Relaxed crystal structures

Ag6Sn (R-3m), relaxed in r2SCAN:
{"group": "R-3m", "cell": {"a": 4.687, "c": 20.115}, "sites": [["Ag", "6c", 0, 0, 0.1443], ["Ag", "6c", 0, 0, 0.285], ["Ag", "6c", 0, 0, 0.4308], ["Sn", "3a", 0, 0, 0]]}

SnGe2N4 (R-3m), relaxed in r2SCAN:
{"group": "R-3m", "cell": {"a": 3.146, "c": 29.502}, "sites": [["Sn", "3a", 0, 0, 0], ["Ge", "6c", 0, 0, 0.2317], ["N", "6c", 0, 0, 0.2947], ["N", "6c", 0, 0, 0.1197]]}

La2SnO2S2 (R-3m), relaxed in r2SCAN:
{"group": "R-3m", "cell": {"a": 4.068, "c": 31.307}, "sites": [["Sn", "3a", 0, 0, 0], ["La", "6c", 0, 0, 0.2153], ["S", "6c", 0, 0, 0.389], ["O", "6c", 0, 0, 0.1383]]}

Y2SnO2S2 (R-3m), relaxed in r2SCAN:
{"group": "R-3m", "cell": {"a": 3.853, "c": 30.558}, "sites": [["Sn", "3a", 0, 0, 0], ["Y", "6c", 0, 0, 0.2128], ["S", "6c", 0, 0, 0.3931], ["O", "6c", 0, 0, 0.1389]]}

Cu2SnS4 (R-3m), relaxed in r2SCAN:
{"group": "R-3m", "cell": {"a": 3.778, "c": 32.807}, "sites": [["Sn", "3a", 0, 0, 0], ["Cu", "6c", 0, 0, 0.2193], ["S", "6c", 0, 0, 0.288], ["S", "6c", 0, 0, 0.4677]]}

Cu2SnS2Cl2 (R-3m), relaxed in r2SCAN:
{"group": "R-3m", "cell": {"a": 3.757, "c": 36.547}, "sites": [["Sn", "3a", 0, 0, 0], ["Cu", "6c", 0, 0, 0.2329], ["S", "6c", 0, 0, 0.293], ["Cl", "6c", 0, 0, 0.1232]]}

Ag2SnS2Cl2 (R-3m), relaxed in r2SCAN:
{"group": "R-3m", "cell": {"a": 3.861, "c": 39.466}, "sites": [["Sn", "3a", 0, 0, 0], ["Ag", "6c", 0, 0, 0.2357], ["S", "6c", 0, 0, 0.2974], ["Cl", "6c", 0, 0, 0.1279]]}

Cu2SnSe2Br2 (R-3m), relaxed in r2SCAN:
{"group": "R-3m", "cell": {"a": 3.949, "c": 38.955}, "sites": [["Sn", "3a", 0, 0, 0], ["Cu", "6c", 0, 0, 0.2325], ["Se", "6c", 0, 0, 0.2931], ["Br", "6c", 0, 0, 0.1231]]}

Cu2SnSe2Br2 (R-3m), relaxed in r2SCAN:
{"group": "R-3m", "cell": {"a": 3.868, "c": 40.506}, "sites": [["Sn", "3a", 0, 0, 0], ["Cu", "6c", 0, 0, 0.1503], ["Se", "6c", 0, 0, 0.372], ["Br", "6c", 0, 0, 0.2112]]}

NaSn2S4 (R-3m), relaxed in r2SCAN:
{"group": "R-3m", "cell": {"a": 3.776, "c": 39.203}, "sites": [["Na", "3a", 0, 0, 0], ["Sn", "6c", 0, 0, 0.4216], ["S", "6c", 0, 0, 0.2856], ["S", "6c", 0, 0, 0.1239]]}

Li2SnSe2Cl2 (R-3m), relaxed in r2SCAN:
{"group": "R-3m", "cell": {"a": 3.915, "c": 37.769}, "sites": [["Sn", "3a", 0, 0, 0], ["Li", "6c", 0, 0, 0.195], ["Se", "6c", 0, 0, 0.2924], ["Cl", "6c", 0, 0, 0.1289]]}

Li2SnS2Cl2 (R-3m), relaxed in r2SCAN:
{"group": "R-3m", "cell": {"a": 3.81, "c": 36.813}, "sites": [["Sn", "3a", 0, 0, 0], ["Li", "6c", 0, 0, 0.1948], ["S", "6c", 0, 0, 0.295], ["Cl", "6c", 0, 0, 0.127]]}

Na2SnS2F2 (R-3m), relaxed in r2SCAN:
{"group": "R-3m", "cell": {"a": 3.722, "c": 34.127}, "sites": [["Sn", "3a", 0, 0, 0], ["Na", "6c", 0, 0, 0.1998], ["S", "6c", 0, 0, 0.2912], ["F", "6c", 0, 0, 0.1324]]}

Li2SnSe2Cl2 (P-3m1), relaxed in r2SCAN:
{"group": "P-3m1", "cell": {"a": 3.922, "c": 24.749}, "sites": [["Sn", "2c", 0, 0, 0.1289], ["Se", "2d", "1/3", "2/3", 0.9336], ["Se", "2d", "1/3", "2/3", 0.1913], ["Li", "2d", "1/3", "2/3", 0.3388], ["Li", "2d", "1/3", "2/3", 0.5725], ["Cl", "2d", "1/3", "2/3", 0.6746], ["Cl", "2d", "1/3", "2/3", 0.4398]]}

Li2SnSe2Cl2 (R-3m), relaxed in r2SCAN:
{"group": "R-3m", "cell": {"a": 3.888, "c": 41.361}, "sites": [["Sn", "3a", 0, 0, 0], ["Li", "6c", 0, 0, 0.453], ["Se", "6c", 0, 0, 0.2957], ["Cl", "6c", 0, 0, 0.1211]]}

Li2SnSe2Cl2 (R-3m), relaxed in r2SCAN:
{"group": "R-3m", "cell": {"a": 3.907, "c": 38.52}, "sites": [["Sn", "3a", 0, 0, 0], ["Li", "6c", 0, 0, 0.194], ["Se", "6c", 0, 0, 0.3736], ["Cl", "6c", 0, 0, 0.1294]]}
